Relaxed point defects in BaHo2PdO5 (P4/mbm)

Each is one defect in a periodic cell, named by the atoms that it adds and removes. Nearby atoms may have rearranged, and its site needn't be the most stable one. Unless it was free, the lattice is the bulk crystal's, which may come from another functional.

One Ba vacancy (Ba7Ho16O40Pd8, charge -2), relaxed in r2SCAN:
71
Lattice="6.4798 6.4798 -5.8467 6.4798 -6.4798 -5.8467 -6.4798 6.4798 -5.8467" pbc="T T T"
Ho 7.582 4.387 -14.69
Ho 4.398 5.38 -14.691
O 7.369 2.329 -13.231
O 5.536 4.165 -13.214
O 2.335 5.584 -13.228
O 4.163 7.424 -13.219
Pd 3.204 0.016 -11.699
Pd 6.462 3.249 -11.7
Ba 9.696 3.219 -11.696
Ba 3.222 3.262 -11.698
Pd 3.254 6.498 -11.7
Ba 6.481 6.478 -11.696
Pd 0.019 9.756 -11.7
O 8.831 -0.952 -10.196
O 4.137 0.946 -10.195
O 7.374 2.329 -10.173
O -0.941 4.136 -10.195
O 5.541 4.163 -10.182
O 2.338 5.586 -10.17
O 4.164 7.43 -10.187
O 0.951 8.822 -10.198
O 2.415 -0.942 -10.136
O 10.548 0.942 -10.139
O 0.946 2.414 -10.137
O -0.942 10.539 -10.135
O 3.236 -3.234 -8.77
Ho 7.624 -2.128 -8.781
Ho 4.356 -1.142 -8.775
O 6.486 -0.002 -8.778
Ho 2.088 1.094 -8.843
Ho 8.612 1.142 -8.775
Ho -1.094 2.084 -8.845
Ho 5.341 2.125 -8.781
O 3.243 3.24 -8.774
Ho 1.142 4.351 -8.772
Ho -2.126 5.336 -8.78
O 0.004 6.478 -8.779
O 6.477 6.479 -8.829
Ho 2.129 7.618 -8.782
Ho -1.139 8.604 -8.773
O -0.003 0.003 -8.723
Ho 7.578 4.395 -8.71
Ho 4.395 5.379 -8.71
O 7.422 -4.065 -7.419
O 5.535 -2.343 -7.357
O 2.308 -0.938 -7.369
O 4.155 0.885 -7.382
O 0.947 2.312 -7.368
O 7.427 2.344 -7.361
O -0.887 4.149 -7.381
O 5.537 4.062 -7.415
O -4.064 5.538 -7.416
O 2.343 5.534 -7.358
O -2.339 7.421 -7.358
O 4.063 7.423 -7.417
Pd 6.464 -3.278 -5.854
Pd 3.23 -0.021 -5.853
Ba 6.481 -0.001 -5.851
Pd 0.022 3.227 -5.853
Ba 3.263 3.213 -5.853
Ba -3.213 3.26 -5.852
Ba 0.002 6.477 -5.853
Pd 3.28 6.462 -5.854
O 2.311 -0.938 -4.337
O 4.152 0.887 -4.325
O 0.944 2.31 -4.338
O -0.89 4.146 -4.324
O 3.241 -3.238 -2.931
Ho 2.09 1.097 -2.864
Ho -1.092 2.08 -2.864
O 3.24 3.231 -2.928

One Ho vacancy (Ba8Ho15O40Pd8, charge -3), loosely relaxed in r2SCAN:
71
Lattice="6.4798 6.4798 -5.8467 6.4798 -6.4798 -5.8467 -6.4798 6.4798 -5.8467" pbc="T T T"
Ho 7.627 4.352 -14.615
Ho 4.396 5.411 -14.615
O 6.502 6.409 -14.618
O 4.193 7.435 -13.272
O 7.401 2.334 -13.215
O 5.551 4.155 -13.203
O 2.347 5.584 -13.206
Pd 3.243 0.003 -11.693
Pd 9.766 0.046 -11.681
Pd 6.463 3.22 -11.693
Ba 9.7 3.242 -11.693
Pd 3.286 6.525 -11.706
Ba 6.48 6.463 -11.696
Ba 3.222 9.721 -11.696
Ba 0.004 12.938 -11.694
Ba 3.157 3.286 -11.573
Ba 0.048 6.394 -11.572
O 0.864 2.134 -10.271
O -1.106 4.102 -10.271
O 2.348 -0.937 -10.175
O 8.829 -0.893 -10.179
O 4.208 0.863 -10.182
O 7.396 2.308 -10.182
O 5.579 4.161 -10.17
O 2.389 5.629 -10.191
O 4.196 7.438 -10.199
O 0.92 8.817 -10.17
O -0.929 10.637 -10.182
O 10.675 0.956 -10.116
O 3.251 -3.234 -8.77
O 9.701 -3.202 -8.769
Ho 7.626 -2.094 -8.771
Ho 4.37 -1.116 -8.77
O 6.519 -0.02 -8.768
Ho 2.117 1.207 -8.768
Ho 8.652 1.156 -8.768
Ho 5.41 2.067 -8.77
Ho -0.988 2.25 -8.767
O 3.405 3.112 -8.769
O 9.645 3.264 -8.771
Ho 7.592 4.388 -8.768
Ho 4.242 5.277 -8.771
Ho -2.033 5.353 -8.769
O -0.128 6.644 -8.769
Ho 2.04 7.484 -8.772
Ho -1.17 8.65 -8.771
O 7.416 -4.137 -7.369
O 5.583 -2.307 -7.37
O 2.349 -0.939 -7.363
O 4.208 0.864 -7.357
O 7.394 2.309 -7.357
O 5.575 4.161 -7.368
O -4.179 5.591 -7.363
O -2.374 7.448 -7.356
O 0.864 2.133 -7.267
O -1.107 4.102 -7.267
O 2.39 5.628 -7.349
O 4.193 7.437 -7.345
Ba 3.152 3.284 -5.964
Ba 0.045 6.391 -5.965
Pd 6.449 -3.272 -5.855
Pd 3.243 0.002 -5.846
Pd -0.03 3.209 -5.836
Pd 6.461 3.222 -5.846
O 2.301 -0.89 -4.328
O 4.106 0.968 -4.336
O 0.936 2.342 -4.322
O -0.898 4.174 -4.323
O 0.004 0.013 -2.923
Ho 2.127 1.131 -2.922
Ho -1.131 2.108 -2.925

One interstitial Ba atom (Ba9Ho16O40Pd8, charge +2), loosely relaxed in r2SCAN:
73
Lattice="6.4798 6.4798 -5.8467 6.4798 -6.4798 -5.8467 -6.4798 6.4798 -5.8467" pbc="T T T"
Ho 7.685 4.341 -14.675
Ho 4.415 5.366 -14.672
O 3.287 3.27 -14.59
O 7.384 2.28 -13.257
O 5.699 4.236 -13.259
O 2.364 5.56 -13.212
O 4.204 7.282 -13.127
Ba 3.536 3.498 -11.986
Ba 6.55 0.009 -11.688
Ba 9.659 3.127 -11.723
Pd 6.541 3.237 -11.729
Ba 0.11 6.54 -11.726
Ba 3.235 9.652 -11.689
Pd 9.758 -0.003 -11.644
Pd 3.244 6.447 -11.644
Ba 6.463 6.448 -11.52
Ba 1.757 1.484 -10.622
O 2.458 -1.104 -10.294
O 4.343 0.785 -10.294
O 8.863 -0.943 -10.158
O 7.414 2.296 -10.199
O 5.59 4.125 -10.196
O 4.189 7.337 -10.158
O 0.949 8.788 -10.198
O -0.886 10.607 -10.197
O 10.692 0.846 -10.084
O 2.395 5.513 -10.082
O 0.165 3.076 -9.882
Ho -2.087 5.327 -8.864
Ho 7.604 -2.086 -8.778
Ho 4.38 -1.138 -8.843
O 6.575 0.003 -8.791
O 0.265 0.122 -8.834
Ho 8.61 1.075 -8.783
Ho 5.378 2.036 -8.829
O 3.114 2.972 -8.83
O -3.182 3.209 -8.812
Ho 7.658 4.278 -8.808
Ho 4.354 5.307 -8.821
O 0.032 6.427 -8.814
Ho 2.17 7.591 -8.781
Ho -1.039 8.543 -8.809
O 3.245 9.626 -8.793
O 6.453 6.429 -8.742
Ho -1.19 2.086 -8.576
Ho 1.155 4.436 -8.578
Ho 2.213 1.023 -7.942
O 5.674 -2.431 -7.669
O 7.443 2.34 -7.41
O 5.479 4.021 -7.408
O -0.906 4.149 -7.378
O -4.133 5.521 -7.434
O -2.283 7.377 -7.434
O 4.166 7.353 -7.366
O 2.438 -1.096 -7.297
O 4.334 0.8 -7.298
O 2.438 5.519 -7.278
O 0.89 2.334 -7.172
O 7.49 -4.25 -7.078
Ba 6.227 6.184 -6.135
Pd -3.001 6.243 -5.981
Pd 6.248 -3.005 -5.914
Pd 6.483 3.178 -5.881
Pd 3.312 -0.072 -5.774
Pd -0.038 3.278 -5.772
Ba 3.271 3.257 -5.676
O 4.997 -1.754 -5.029
O -0.978 4.235 -4.388
O 2.263 -0.862 -4.302
O 4.102 0.98 -4.304
O 0.86 2.378 -4.196
Ho 2.132 1.112 -2.853
Ho -1.149 2.115 -2.926

One interstitial Ho atom (Ba8Ho17O40Pd8, charge +3), loosely relaxed in r2SCAN:
73
Lattice="6.4798 6.4798 -5.8467 6.4798 -6.4798 -5.8467 -6.4798 6.4798 -5.8467" pbc="T T T"
Ho 7.739 4.203 -14.4
Ho 4.245 5.253 -14.44
O 7.496 2.271 -13.168
O 5.584 4.023 -13.211
O 2.302 5.456 -13.172
O 4.001 7.41 -13.212
Pd 3.161 0.003 -11.675
Ba 6.493 0.003 -11.668
Pd 9.818 0.018 -11.692
Ba 3.223 3.149 -11.685
Pd 0.028 3.158 -11.68
Pd 6.524 3.18 -11.686
Pd 3.183 6.449 -11.691
Ba 0.003 6.484 -11.67
Pd 0.011 9.82 -11.684
Ba 3.145 9.758 -11.679
Ho 0.106 0.043 -10.16
O 10.944 0.825 -10.176
O 7.441 2.296 -10.151
O 5.549 4.067 -10.217
O 2.309 5.513 -10.157
O 4.045 7.452 -10.225
O 2.153 -0.802 -10.076
O 8.891 -0.842 -10.115
O 4.126 0.876 -10.131
O 0.865 2.14 -10.102
O -0.862 4.1 -10.129
O 0.86 8.869 -10.118
O -0.76 10.931 -10.143
Ho 7.713 4.253 -8.925
Ho 4.253 5.257 -8.947
O 3.255 -3.204 -8.792
Ho 7.564 -2.109 -8.767
Ho 5.427 2.122 -8.774
O 9.711 3.203 -8.802
O 3.244 3.255 -8.78
Ho -2.11 5.413 -8.769
O 0.006 6.475 -8.75
Ho 2.121 7.549 -8.774
O -3.166 9.715 -8.809
Ho 4.391 -1.065 -8.727
O 6.493 -0.009 -8.747
Ho 8.562 1.067 -8.716
Ho 1.072 4.391 -8.729
Ho -1.06 8.565 -8.721
Ho -1.247 2.266 -8.568
Ho 2.308 1.277 -8.525
O -0.014 0.048 -8.234
O 7.422 -4.132 -7.456
O 5.608 4.138 -7.489
O -4.143 5.582 -7.459
O 4.123 7.38 -7.499
O 5.596 -2.337 -7.334
O 2.469 -0.922 -7.335
O 4.223 1.005 -7.317
O 7.379 2.306 -7.315
O 0.957 2.49 -7.335
O -1.01 4.193 -7.324
O 2.316 5.585 -7.321
O -2.316 7.37 -7.326
Ba 6.438 6.482 -6.92
Ba 3.352 -3.277 -5.827
Ba 0.016 -0.004 -5.777
Pd 3.314 0.034 -5.827
Pd -0.022 3.311 -5.832
Ba 3.297 3.355 -5.812
O 2.437 -0.943 -4.353
O 0.973 2.457 -4.356
O 4.199 0.961 -4.304
O -0.968 4.19 -4.313
O -0.001 0.034 -3.302
Ho 2.24 1.232 -3.078
Ho -1.22 2.241 -3.101

One interstitial Pd atom (Ba8Ho16O40Pd9, charge +2), loosely relaxed in r2SCAN:
73
Lattice="6.4798 6.4798 -5.8467 6.4798 -6.4798 -5.8467 -6.4798 6.4798 -5.8467" pbc="T T T"
O 3.239 3.245 -14.586
O 9.711 3.226 -14.58
Ho 7.647 4.276 -14.574
Ho 4.347 5.339 -14.619
O 7.401 2.331 -13.234
O 5.608 4.183 -13.237
O 2.33 5.543 -13.219
O 4.184 7.34 -13.236
Ba 3.227 9.627 -11.752
Ba 6.486 0.011 -11.676
Pd 9.653 0.031 -11.699
Ba 3.221 3.217 -11.698
Pd 6.486 3.238 -11.718
Pd 3.243 6.45 -11.711
Ba 0.039 6.481 -11.684
Ba 6.464 6.49 -11.67
O 2.39 -1.237 -10.349
O 8.813 -0.925 -10.163
Pd 1.362 0.441 -10.207
O 10.625 0.913 -10.182
O 7.401 2.321 -10.186
O 5.545 4.121 -10.216
O -0.932 4.183 -10.177
O 2.316 5.541 -10.178
O 4.128 7.396 -10.201
O 0.897 8.807 -10.168
O -0.925 10.631 -10.188
O 4.138 0.823 -10.118
O 0.823 2.371 -10.068
Ho 4.305 5.314 -8.889
O 6.446 6.469 -8.88
O 0.029 0.025 -8.751
O 6.51 0.002 -8.778
Ho 8.615 1.091 -8.787
Ho 5.474 2.101 -8.789
Ho -1.186 2.164 -8.778
O 9.717 3.239 -8.789
Ho 7.636 4.328 -8.833
Ho -2.138 5.376 -8.787
O -0.031 6.492 -8.76
Ho 2.117 7.594 -8.779
Ho -1.112 8.601 -8.756
Ho 7.576 -2.112 -8.74
Ho 4.374 -1.116 -8.748
O 3.281 3.287 -8.736
Ho 1.039 4.448 -8.735
Ho 2.422 1.435 -8.215
O 5.592 4.1 -7.456
O 7.343 -4.21 -7.352
O 5.586 -2.321 -7.351
O 2.418 -0.86 -7.413
O 7.429 2.312 -7.379
O -4.142 5.606 -7.441
O 2.273 5.569 -7.354
O 4.061 7.399 -7.429
O 0.854 2.437 -7.303
O -0.983 4.203 -7.333
O -2.333 7.438 -7.3
O 4.337 0.976 -7.238
Ba 6.149 6.365 -6.325
Ba 3.247 -3.239 -5.861
Pd 6.485 3.231 -5.866
Pd -3.191 6.395 -5.887
Pd 6.455 -3.263 -5.83
Pd 3.285 0.019 -5.813
Pd -0.049 3.303 -5.805
Ba 3.271 3.35 -5.674
O 2.308 -0.918 -4.377
O 4.11 0.924 -4.262
O 0.908 2.381 -4.316
O -0.963 4.165 -4.282
Ho -1.179 2.165 -2.984
Ho 2.093 1.148 -2.934

One interstitial Pd atom (Ba8Ho16O40Pd9, charge +1, atomic moments summing to 0.9 μB), relaxed in r2SCAN:
73
Lattice="6.4798 6.4798 -5.8467 6.4798 -6.4798 -5.8467 -6.4798 6.4798 -5.8467" pbc="T T T"
O 9.717 3.211 -14.569
Ho 7.635 4.319 -14.599
Ho 4.358 5.346 -14.597
O 6.402 6.456 -14.478
O 7.405 2.332 -13.232
O 5.557 4.119 -13.222
O 2.325 5.531 -13.209
O 4.123 7.376 -13.23
Ba 3.232 9.64 -11.752
Ba 6.48 0.008 -11.682
Pd 9.657 0.029 -11.7
Ba 3.208 3.182 -11.688
Pd 6.484 3.226 -11.713
Ba 0.028 6.486 -11.691
Pd 3.23 6.45 -11.704
Ba 6.461 6.482 -11.681
O 2.469 -1.264 -10.319
O 8.815 -0.923 -10.162
Pd 1.305 0.426 -10.205
O 10.617 0.927 -10.186
O 7.416 2.328 -10.179
O 5.551 4.123 -10.213
O -0.957 4.219 -10.197
O 2.323 5.537 -10.167
O 4.128 7.398 -10.201
O 0.899 8.813 -10.168
O -0.931 10.631 -10.187
O 4.187 0.832 -10.133
O 0.831 2.452 -10.046
Ho 4.309 5.313 -8.883
O 6.444 6.474 -8.88
O 9.7 -3.242 -8.755
Ho 4.36 -1.12 -8.778
O 6.523 0.004 -8.773
Ho 8.621 1.095 -8.782
Ho -1.161 2.135 -8.779
Ho 5.479 2.098 -8.792
Ho 7.642 4.336 -8.832
Ho -2.14 5.379 -8.773
O -0.02 6.493 -8.766
Ho 2.118 7.606 -8.777
Ho -1.112 8.602 -8.753
Ho 7.576 -2.113 -8.739
O 3.304 3.284 -8.739
Ho 1.035 4.443 -8.743
Ho 2.419 1.425 -8.267
O 5.6 4.104 -7.455
O 7.338 -4.197 -7.353
O 5.572 -2.321 -7.371
O 2.417 -0.862 -7.414
O 7.433 2.317 -7.375
O -0.959 4.186 -7.351
O -4.149 5.609 -7.438
O 2.282 5.558 -7.353
O 4.063 7.395 -7.431
O 0.878 2.42 -7.297
O -2.318 7.437 -7.333
O 4.331 0.975 -7.25
Ba 6.164 6.375 -6.334
Ba 3.246 -3.229 -5.865
Pd 6.487 3.236 -5.865
Pd -3.169 6.397 -5.886
Pd 6.448 -3.23 -5.828
Pd 3.282 0.022 -5.822
Pd -0.036 3.292 -5.811
Ba 3.272 3.341 -5.682
O 2.304 -0.916 -4.384
O 4.113 0.926 -4.272
O 0.911 2.368 -4.321
O -0.942 4.157 -4.284
Ho -1.174 2.167 -2.983
O 3.241 -3.23 -2.941
Ho 2.102 1.151 -2.928

O in place of one Ba atom (Ba7Ho16O41Pd8, charge -2), loosely relaxed in r2SCAN:
72
Lattice="6.4798 6.4798 -5.8467 6.4798 -6.4798 -5.8467 -6.4798 6.4798 -5.8467" pbc="T T T"
Ho 4.454 5.384 -14.787
Ho 7.636 4.368 -14.665
O 7.427 2.293 -13.191
O 5.587 4.146 -13.246
O 2.293 5.626 -13.222
O 4.175 7.425 -13.239
Pd 3.182 0.043 -11.694
Ba 6.414 0.016 -11.688
Pd 9.709 0.081 -11.697
Ba 3.239 3.307 -11.711
Pd 6.482 3.255 -11.703
Pd 3.26 6.514 -11.708
Ba 6.469 6.478 -11.717
Pd 0.08 9.709 -11.714
O 1.048 8.759 -10.256
O 8.649 -0.748 -10.22
O 4.104 0.994 -10.201
O 10.443 1.129 -10.18
O -0.935 4.152 -10.195
O 5.526 4.205 -10.229
O 2.335 5.614 -10.167
O 4.202 7.416 -10.183
O 2.442 -0.948 -10.128
O 7.367 2.362 -10.146
O 0.967 2.45 -10.138
O -0.74 10.409 -10.035
Ho 2.079 1.103 -8.855
O 3.265 -3.241 -8.766
O 9.73 -3.147 -8.849
Ho 7.638 -2.101 -8.79
Ho 4.37 -1.117 -8.759
O 6.42 0.02 -8.758
Ho 8.611 1.145 -8.755
Ho -1.092 2.114 -8.839
Ho 5.349 2.128 -8.788
O -3.219 3.289 -8.75
O 3.246 3.293 -8.751
Ho 1.158 4.365 -8.769
Ho -2.127 5.349 -8.777
O -0.01 6.494 -8.761
Ho 2.152 7.615 -8.805
O 0.012 0.027 -8.747
Ho 7.599 4.388 -8.701
Ho 4.444 5.375 -8.693
Ho -1.116 8.582 -8.739
O 5.622 4.004 -7.48
O 7.452 -4.03 -7.423
O 5.539 -2.338 -7.357
O 2.319 -0.921 -7.358
O 4.133 0.914 -7.384
O 0.934 2.327 -7.38
O 7.472 2.324 -7.357
O -0.874 4.169 -7.379
O -4.055 5.553 -7.412
O 4.075 7.444 -7.402
O 2.333 5.596 -7.337
O -2.391 7.49 -7.344
Pd 6.479 -3.263 -5.856
Ba 6.497 -0.001 -5.861
Pd 0.032 3.244 -5.854
Ba 3.274 3.183 -5.865
Ba -3.19 3.267 -5.863
Ba 3.23 -3.178 -5.846
Pd 3.231 0.002 -5.846
O 4.59 5.323 -5.267
O 2.32 -0.927 -4.335
O 4.146 0.904 -4.306
O 0.934 2.316 -4.335
O -0.881 4.162 -4.322
O 0.018 0.011 -2.967
Ho 2.079 1.098 -2.866
Ho -1.08 2.109 -2.87

O in place of one Ba atom (Ba7Ho16O41Pd8, charge -3, atomic moments summing to 0.9 μB), loosely relaxed in r2SCAN:
72
Lattice="6.4798 6.4798 -5.8467 6.4798 -6.4798 -5.8467 -6.4798 6.4798 -5.8467" pbc="T T T"
Ho 4.525 5.375 -15.033
Ho 7.662 4.345 -14.64
O 7.379 2.351 -13.251
O 5.539 4.191 -13.213
O 2.235 5.639 -13.182
O 4.154 7.474 -13.216
Pd 3.176 0.048 -11.685
Ba 6.435 0.02 -11.676
Pd 9.603 0.163 -11.709
Pd 6.463 3.276 -11.7
Ba 3.252 3.357 -11.713
Ba 0.015 6.48 -11.697
Pd 3.247 6.527 -11.696
Ba 6.418 6.466 -11.726
Pd 0.118 9.669 -11.699
O 1.148 8.692 -10.321
O 8.662 -0.767 -10.202
O 4.096 1.004 -10.198
O 10.473 1.106 -10.168
O -0.935 4.153 -10.19
O 5.528 4.206 -10.188
O 2.326 5.609 -10.162
O 4.204 7.435 -10.182
O 2.449 -0.941 -10.112
O 7.368 2.361 -10.144
O 0.976 2.458 -10.138
O -0.64 10.318 -9.955
Ho 2.076 1.106 -8.856
O 3.267 -3.211 -8.753
Ho 7.654 -2.09 -8.783
Ho 4.375 -1.111 -8.757
O 0.004 0.036 -8.78
O 6.412 0.023 -8.765
Ho 8.636 1.12 -8.752
Ho -1.102 2.114 -8.832
Ho 5.361 2.118 -8.794
O -3.219 3.307 -8.765
Ho 1.156 4.372 -8.766
Ho -2.131 5.35 -8.776
O -0.027 6.502 -8.756
Ho 2.157 7.596 -8.797
O 3.244 3.287 -8.714
Ho 7.61 4.365 -8.707
Ho -1.129 8.581 -8.709
Ho 4.469 5.379 -8.537
O 5.682 3.938 -7.503
O 7.463 -4.019 -7.418
O 5.538 -2.337 -7.353
O 4.142 0.896 -7.377
O 0.914 2.312 -7.379
O 7.51 2.3 -7.357
O -0.869 4.183 -7.375
O -4.051 5.553 -7.411
O 2.289 5.606 -7.351
O 4.049 7.476 -7.42
O 2.295 -0.9 -7.344
O -2.416 7.506 -7.325
Pd 6.483 -3.258 -5.851
Ba 3.262 3.172 -5.876
Ba -3.179 3.268 -5.855
Ba 3.226 -3.199 -5.833
Pd 3.221 -0.001 -5.835
Pd 0.027 3.242 -5.85
O 4.625 5.272 -5.517
O 2.29 -0.916 -4.334
O 4.136 0.883 -4.285
O 0.914 2.297 -4.332
O -0.873 4.173 -4.319
O 3.251 3.335 -3.036
O 0.006 0.01 -2.924
Ho 2.067 1.096 -2.862
Ho -1.089 2.114 -2.868

O in place of one Ho atom (Ba8Ho15O41Pd8, charge -1), loosely relaxed in r2SCAN:
72
Lattice="6.4798 6.4798 -5.8467 6.4798 -6.4798 -5.8467 -6.4798 6.4798 -5.8467" pbc="T T T"
Ho 7.592 4.39 -14.624
Ho 4.396 5.416 -14.626
O 6.483 6.42 -14.634
O 7.344 2.253 -13.255
O 4.18 7.444 -13.331
O 5.562 4.15 -13.227
O 2.389 5.548 -13.216
Pd 9.716 0.053 -11.71
Pd 6.471 3.207 -11.72
Ba 9.69 3.241 -11.711
Ba 0.082 6.349 -11.657
Pd 3.323 6.538 -11.734
Ba 3.189 9.721 -11.695
Ba 6.459 -0.006 -11.579
Ba 3.15 3.287 -11.567
O 0.89 2.119 -10.295
O -1.128 4.054 -10.287
O 2.322 -0.93 -10.196
O 8.828 -0.904 -10.199
O 4.212 0.833 -10.174
O 10.66 0.932 -10.189
O 7.377 2.283 -10.191
O 5.613 4.174 -10.205
O 2.463 5.661 -10.197
O 4.21 7.512 -10.239
O 0.823 8.696 -10.157
O -0.917 10.633 -10.186
Ho 7.638 -2.111 -8.772
Ho 4.351 -1.14 -8.761
O 6.534 -0.05 -8.764
Ho 2.141 1.214 -8.786
Ho 8.657 1.156 -8.759
Ho -0.939 2.199 -8.813
O 3.438 3.107 -8.784
O 9.611 3.274 -8.792
Ho 7.551 4.379 -8.782
Ho -2.194 5.23 -8.812
Ho 4.284 5.255 -8.834
O 0.054 6.408 -8.833
Ho 2.227 7.639 -8.817
Ho -1.199 8.69 -8.756
O 3.199 9.721 -8.801
Ho 5.415 2.053 -8.742
O 0.543 5.33 -8.055
O 7.449 -4.133 -7.392
O 5.568 -2.349 -7.391
O 2.339 -0.912 -7.367
O 7.39 2.285 -7.357
O 5.601 4.165 -7.37
O -4.18 5.581 -7.385
O 2.481 5.603 -7.401
O -2.277 7.336 -7.394
O 4.156 7.475 -7.368
O 4.236 0.847 -7.344
O 0.876 2.142 -7.286
O -1.144 4.012 -7.276
Ba 3.173 3.256 -5.979
Pd 6.45 -3.298 -5.873
Ba 0.025 -0.014 -5.871
Pd -0.031 3.207 -5.856
Ba 6.49 6.443 -5.868
Pd -3.226 6.464 -5.864
Pd 3.281 -0.02 -5.836
Pd 6.453 3.189 -5.844
O 0.962 2.355 -4.355
O 2.302 -0.893 -4.325
O 4.257 0.812 -4.294
O -0.902 4.157 -4.326
O 3.263 3.218 -2.962
O 0.005 0.033 -2.937
Ho 2.141 1.114 -2.932
Ho -1.065 2.102 -2.934

O in place of one Ho atom (Ba8Ho15O41Pd8, charge -3), loosely relaxed in r2SCAN:
72
Lattice="6.4798 6.4798 -5.8467 6.4798 -6.4798 -5.8467 -6.4798 6.4798 -5.8467" pbc="T T T"
Ho 7.651 4.356 -14.606
Ho 4.387 5.377 -14.621
O 6.51 6.394 -14.605
O 4.201 7.394 -13.257
O 7.497 2.408 -13.183
O 5.549 4.135 -13.202
O 2.343 5.583 -13.197
Pd 3.248 0.009 -11.683
Pd 9.78 0.027 -11.692
Pd 6.487 3.237 -11.684
Ba 9.71 3.231 -11.714
Pd 3.297 6.506 -11.695
Ba 3.178 3.27 -11.577
Ba 0.083 6.449 -11.605
Ba 3.217 9.703 -11.646
O -1.012 4.186 -10.482
O 0.905 2.026 -10.386
O 2.38 -0.941 -10.155
O 8.829 -0.887 -10.181
O 4.238 0.867 -10.182
O 7.46 2.368 -10.164
O 5.556 4.133 -10.172
O 2.39 5.636 -10.181
O 4.23 7.414 -10.205
O 0.94 8.852 -10.155
O -0.934 10.638 -10.199
O 10.691 0.915 -10.132
O -0.268 4.158 -9.193
O 3.305 -3.229 -8.768
O 9.701 -3.187 -8.783
Ho 7.646 -2.107 -8.77
Ho 4.387 -1.106 -8.761
O 6.554 0.027 -8.766
Ho 2.122 1.224 -8.79
Ho 8.679 1.153 -8.766
Ho -0.979 2.104 -8.765
Ho 5.422 2.087 -8.765
O 3.396 3.099 -8.777
O -3.156 3.265 -8.782
Ho 7.622 4.391 -8.778
Ho 4.244 5.273 -8.777
O 6.502 6.443 -8.787
Ho -1.171 8.675 -8.775
O -0.103 6.765 -8.701
Ho 2.019 7.469 -8.748
Ho -1.982 5.37 -8.619
O 7.411 -4.179 -7.465
O 5.633 -2.27 -7.373
O 2.379 -0.944 -7.357
O 4.235 0.871 -7.352
O 7.46 2.34 -7.354
O 5.578 4.125 -7.386
O 2.401 5.621 -7.357
O -2.392 7.466 -7.36
O 0.815 2.155 -7.29
O -4.175 5.571 -7.348
O 4.226 7.418 -7.344
O -1.233 4.386 -6.888
Pd 6.511 -3.316 -5.953
Ba 3.141 3.276 -5.985
Ba 6.497 6.417 -5.882
Ba 0.075 6.452 -5.891
Ba 0.023 -0.017 -5.839
Pd 3.278 -0.003 -5.843
Pd -0.034 3.24 -5.794
Pd 6.478 3.225 -5.849
O 0.994 2.253 -4.402
O 2.329 -0.908 -4.337
O 4.134 0.982 -4.344
O -0.797 4.136 -4.208
Ho 2.156 1.098 -2.968
Ho -1.111 2.09 -2.939

O in place of one Ho atom (Ba8Ho15O41Pd8, charge -5), loosely relaxed in r2SCAN:
72
Lattice="6.4798 6.4798 -5.8467 6.4798 -6.4798 -5.8467 -6.4798 6.4798 -5.8467" pbc="T T T"
Ho 7.647 4.35 -14.623
Ho 4.39 5.379 -14.626
O 6.53 6.345 -14.631
O 4.207 7.383 -13.265
O 7.446 2.392 -13.225
O 5.539 4.141 -13.205
O 2.355 5.581 -13.204
Pd 3.256 0.013 -11.699
Pd 9.791 0.029 -11.697
Pd 6.475 3.232 -11.699
Ba 9.685 3.232 -11.716
Pd 3.305 6.501 -11.7
Ba 6.497 6.452 -11.66
Ba 3.19 9.69 -11.681
Ba 3.119 3.246 -11.568
Ba 0.073 6.451 -11.639
O 0.88 2.028 -10.366
O 2.393 -0.944 -10.163
O 8.837 -0.909 -10.201
O 4.283 0.849 -10.202
O 7.458 2.364 -10.178
O 5.549 4.115 -10.176
O 2.411 5.623 -10.185
O 4.205 7.426 -10.191
O 0.96 8.885 -10.176
O -0.95 10.628 -10.205
O 10.672 0.908 -10.128
O 9.701 -3.174 -8.772
Ho 7.663 -2.133 -8.772
Ho 4.389 -1.113 -8.784
O 6.583 0.031 -8.786
Ho 2.132 1.205 -8.774
Ho 8.702 1.161 -8.773
Ho -0.866 2.091 -8.782
Ho 5.435 2.086 -8.779
O 3.402 3.072 -8.78
O -3.2 3.257 -8.755
Ho 7.665 4.396 -8.778
Ho 4.259 5.279 -8.783
O 6.446 6.445 -8.78
O -0.054 6.782 -8.796
Ho 2.055 7.49 -8.782
Ho -1.181 8.659 -8.785
O -0.088 3.95 -8.654
Ho -1.657 5.188 -8.74
O 5.685 -2.319 -7.479
O 7.446 -4.208 -7.377
O 2.39 -0.958 -7.383
O 4.267 0.843 -7.372
O 7.443 2.353 -7.376
O 5.552 4.121 -7.388
O 2.43 5.643 -7.384
O -4.277 5.621 -7.319
O 4.226 7.45 -7.336
O -2.378 7.52 -7.343
O 0.889 1.996 -7.178
O -1.396 4.576 -6.625
Ba 3.096 3.257 -5.997
Pd 6.423 -3.235 -5.913
Pd 3.256 0.011 -5.862
Pd 6.465 3.233 -5.861
Ba 0.1 6.47 -5.903
Ba 6.503 6.451 -5.893
Pd -0.08 3.259 -5.785
O 5.151 -1.998 -4.959
O 2.215 -0.861 -4.388
O 4.094 1.062 -4.388
O 0.979 2.257 -4.355
O -0.771 4.12 -4.173
Ho 2.202 1.066 -2.936
Ho -1.074 2.094 -2.929
O -3.182 3.245 -2.932
